Relaxed surfaces of Ru4Co3 (R-3m)

Miller indices refer to the conventional cell with roughly a = 2.6 Å, c = 43.6 Å. A slab's termination, or an adsorbate's site, needn't be the most stable one. Unless it was free, the lattice is the bulk crystal's, which may come from another functional.

A (0001) slab (3 Co and 4 Ru atoms, net moment 1.5 μB), relaxed in r2SCAN with the first 3 atoms held:
7
Lattice="2.6477 0 0 -1.3238 2.293 0 0 0 26.7791" pbc="T T F"
Co 0 0 11.306
Ru 0 1.529 13.368
Ru 0 0 15.483
Co 0 0 7.286
Ru 0 1.529 9.276
Co 0 1.529 17.568
Ru 0 0 19.545

A (0001) slab (3 Co and 4 Ru atoms, net moment 1.6 μB), relaxed in r2SCAN with the first 3 atoms held:
7
Lattice="2.6477 0 0 -1.3238 2.293 0 0 0 26.7889" pbc="T T F"
Co 0 0 11.306
Ru 0 1.529 13.378
Co 0 0 15.401
Co 0 0 7.252
Ru 1.324 0.764 9.234
Ru 0 1.529 17.471
Ru 0 0 19.532

A (10-11) slab (15 Co and 20 Ru atoms, net moment 9.1 μB), relaxed in r2SCAN:
35
Lattice="2.6477 0 0 -1.3238 14.4517 0 0 0 24.8863" pbc="T T F"
Ru 0 12.394 7.336
Ru 0 8.376 7.446
Co 0 4.168 7.924
Co 0 0.008 8.103
Ru 1.324 6.304 8.242
Co 1.324 10.423 8.186
Ru 1.324 2.103 8.493
Ru 1.324 12.475 9.55
Ru 1.324 8.413 9.681
Co 1.324 4.235 9.979
Co 1.324 0.099 10.221
Co 0 10.491 10.428
Ru 0 6.343 10.538
Ru 0 2.221 10.748
Ru 0 12.573 11.865
Ru 0 8.498 12.026
Co 0 4.342 12.188
Co 0 0.243 12.443
Co 1.324 10.595 12.698
Ru 1.324 6.439 12.86
Ru 1.324 2.364 13.022
Ru 1.324 12.715 14.138
Ru 1.324 8.594 14.349
Co 1.324 4.446 14.458
Co 1.324 0.386 14.665
Co 0 10.702 14.907
Ru 0 6.524 15.205
Ru 0 2.462 15.336
Ru 0 12.834 16.394
Ru 0 8.633 16.644
Co 0 4.514 16.7
Co 0 0.477 16.783
Co 1.324 10.769 16.963
Ru 1.324 6.561 17.44
Ru 1.324 2.543 17.55

A (10-14) slab (15 Co and 20 Ru atoms, net moment 8.4 μB), relaxed in r2SCAN with the first 14 atoms held:
35
Lattice="2.6477 0 0 0 14.7518 0 0 0 25.4256" pbc="T T F"
Co 0 10.745 10.62
Co 1.324 4.482 11.166
Ru 0 6.658 11.486
Ru 0 13.041 11.696
Co 1.324 0.475 12.015
Ru 0 2.661 12.333
Ru 0 9.044 12.543
Co 1.324 11.22 12.863
Co 0 4.957 13.409
Ru 1.324 7.133 13.729
Ru 1.324 13.516 13.94
Co 0 0.95 14.258
Ru 1.324 3.136 14.576
Ru 1.324 9.519 14.786
Ru 0 12.168 7.289
Co 1.324 14.344 7.734
Ru 0 1.702 7.903
Ru 0 8.158 8.068
Co 1.324 10.313 8.439
Co 0 4.084 9.08
Ru 1.324 6.243 9.199
Ru 1.324 12.582 9.445
Co 0 0.022 9.8
Ru 1.324 2.202 10.065
Ru 1.324 8.558 10.254
Co 0 11.674 15.039
Co 1.324 5.399 15.612
Ru 0 7.608 16.002
Ru 0 13.991 16.175
Co 1.324 1.373 16.306
Ru 0 3.538 16.804
Ru 0 9.901 17.086
Co 1.324 12.052 17.059
Co 0 5.806 17.696
Ru 1.324 7.987 18.191

A (01-12) slab (30 Co and 40 Ru atoms, net moment 17.4 μB), relaxed in r2SCAN:
70
Lattice="2.6477 0 0 0 29.0245 0 0 0 25.821" pbc="T T F"
Co 0 28.97 7.523
Co 0 4.071 7.945
Co 0 18.577 7.988
Ru 0 8.305 8.105
Ru 0 22.819 8.098
Ru 1.324 1.947 8.196
Ru 1.324 16.488 8.231
Ru 1.324 6.137 8.584
Ru 0 12.308 8.596
Ru 1.324 20.661 8.587
Ru 0 26.766 8.563
Co 1.324 10.218 9.142
Co 1.324 24.708 9.143
Co 1.324 14.231 9.621
Co 1.324 28.752 9.578
Co 1.324 3.832 9.99
Co 1.324 18.317 9.999
Ru 1.324 8.007 10.322
Ru 1.324 22.516 10.331
Ru 0 16.212 10.441
Ru 0 1.733 10.456
Ru 1.324 12.048 10.795
Ru 1.324 26.562 10.805
Ru 0 5.831 10.858
Ru 0 20.341 10.855
Co 0 9.949 11.37
Co 0 24.463 11.368
Co 0 14.019 11.8
Co 0 28.54 11.811
Co 0 3.596 12.194
Co 0 18.104 12.204
Ru 1.324 1.51 12.722
Ru 0 7.733 12.652
Ru 1.324 16.012 12.727
Ru 0 22.245 12.654
Ru 0 11.795 13.099
Ru 0 26.318 13.094
Ru 1.324 5.571 13.169
Ru 1.324 20.084 13.167
Co 1.324 9.708 13.627
Co 1.324 24.225 13.617
Co 1.324 13.79 14.01
Co 1.324 28.31 14.021
Co 1.324 3.355 14.451
Co 1.324 17.866 14.453
Ru 0 1.257 15.026
Ru 1.324 7.473 14.963
Ru 0 15.767 15.016
Ru 1.324 21.988 14.966
Ru 1.324 11.572 15.365
Ru 1.324 26.117 15.38
Ru 0 5.298 15.499
Ru 0 19.813 15.49
Co 0 9.473 15.831
Co 0 24.013 15.822
Co 0 13.577 16.243
Co 0 28.098 16.201
Co 0 3.086 16.679
Co 0 17.621 16.678
Ru 1.324 0.996 17.225
Ru 0 7.168 17.237
Ru 0 21.668 17.234
Ru 1.324 15.563 17.258
Ru 0 11.358 17.626
Ru 0 25.841 17.591
Ru 1.324 4.999 17.716
Ru 1.324 19.51 17.723
Co 1.324 23.752 17.833
Co 1.324 9.234 17.876
Co 1.324 13.359 18.298

A (10-17) slab (15 Co and 20 Ru atoms, net moment 8.2 μB), relaxed in r2SCAN:
35
Lattice="2.6477 0 0 -1.3238 15.3914 0 0 0 24.4725" pbc="T T F"
Ru 0 7.901 7.217
Co 1.324 10.129 7.416
Ru 0 1.411 7.98
Ru 1.324 12.497 7.989
Co 0 14.697 8.158
Ru 1.324 6.137 8.559
Co 0 3.961 8.791
Ru 1.324 8.577 9.33
Co 0 10.808 9.434
Ru 1.324 2.228 10.029
Co 0 0.028 10.115
Ru 0 13.2 10.128
Ru 0 6.843 10.747
Co 1.324 4.647 10.796
Ru 0 9.356 11.545
Co 1.324 11.565 11.56
Co 1.324 0.797 12.236
Ru 0 2.992 12.196
Ru 1.324 13.993 12.276
Co 0 5.421 12.912
Ru 1.324 7.629 12.927
Ru 1.324 10.143 13.726
Co 0 12.339 13.676
Ru 1.324 3.785 14.345
Co 0 1.566 14.358
Ru 0 14.758 14.443
Co 1.324 6.177 15.039
Ru 0 8.408 15.143
Co 1.324 13.025 15.681
Ru 0 10.848 15.914
Co 1.324 2.288 16.315
Ru 0 0.183 16.493
Ru 0 4.489 16.484
Co 0 6.856 17.056
Ru 1.324 9.085 17.255

A (0 1 -1 11) slab (18 Co and 24 Ru atoms, net moment 8.8 μB), relaxed in r2SCAN:
42
Lattice="2.6477 0 0 1.3238 16.702 0 0 0 24.8815" pbc="T T F"
Ru 1.324 9.992 7.259
Ru 2.648 14.711 7.306
Co 2.648 2.631 7.542
Ru 2.648 0.19 7.656
Co 1.324 7.328 7.682
Co 2.648 12.04 7.711
Ru 1.324 4.846 7.79
Ru 2.648 8.857 9.158
Ru 1.324 13.567 9.234
Co 1.324 1.591 9.433
Co 2.648 6.278 9.513
Co 1.324 10.972 9.586
Ru 2.648 15.766 9.58
Ru 2.648 3.757 9.733
Ru 1.324 7.72 11.184
Ru 2.648 12.408 11.256
Co 2.648 0.446 11.371
Co 1.324 5.141 11.454
Co 2.648 9.845 11.539
Ru 1.324 14.617 11.646
Ru 1.324 2.586 11.743
Ru 2.648 6.579 13.138
Ru 1.324 11.25 13.236
Co 2.648 16.021 13.343
Co 2.648 4.024 13.427
Co 1.324 8.719 13.511
Ru 2.648 13.459 13.626
Ru 2.648 1.444 13.697
Ru 1.324 5.407 15.148
Ru 2.648 10.101 15.301
Co 1.324 14.895 15.296
Co 1.324 2.887 15.369
Co 2.648 7.574 15.448
Ru 1.324 12.3 15.647
Ru 1.324 0.307 15.723
Ru 2.648 4.318 17.091
Co 2.648 1.836 17.2
Ru 1.324 8.974 17.225
Co 2.648 13.827 17.171
Co 1.324 6.534 17.34
Ru 2.648 11.155 17.575
Ru 1.324 15.875 17.623

A (1 0 -1 10) slab (18 Co and 24 Ru atoms, net moment 9.4 μB), relaxed in r2SCAN:
42
Lattice="2.6477 0 0 0 16.3306 0 0 0 25.1407" pbc="T T F"
Ru 0 11.019 7.284
Ru 1.324 15.719 7.286
Ru 1.324 1.98 7.637
Co 0 4.269 7.576
Co 1.324 8.932 7.703
Ru 0 6.713 7.83
Co 0 13.651 7.762
Ru 1.324 12.083 9.214
Ru 0 0.46 9.259
Co 1.324 5.244 9.459
Co 0 9.909 9.562
Co 1.324 14.631 9.648
Ru 0 2.991 9.682
Ru 1.324 7.709 9.847
Ru 1.324 1.506 11.349
Ru 0 13.158 11.251
Co 0 6.282 11.484
Co 1.324 10.982 11.587
Co 0 15.664 11.639
Ru 1.324 4.091 11.742
Ru 0 8.787 11.887
Ru 1.324 14.215 13.254
Ru 0 2.581 13.399
Co 1.324 7.338 13.501
Co 0 12.021 13.554
Co 1.324 0.39 13.657
Ru 0 5.166 13.791
Ru 1.324 9.845 13.89
Ru 0 15.293 15.294
Ru 1.324 3.681 15.459
Co 0 8.371 15.493
Co 1.324 13.094 15.578
Co 0 1.428 15.681
Ru 1.324 6.212 15.881
Ru 0 10.92 15.926
Ru 1.324 16.29 17.311
Co 1.324 9.352 17.378
Co 0 14.07 17.437
Ru 0 4.692 17.504
Co 1.324 2.403 17.564
Ru 0 7.284 17.854
Ru 1.324 11.983 17.857
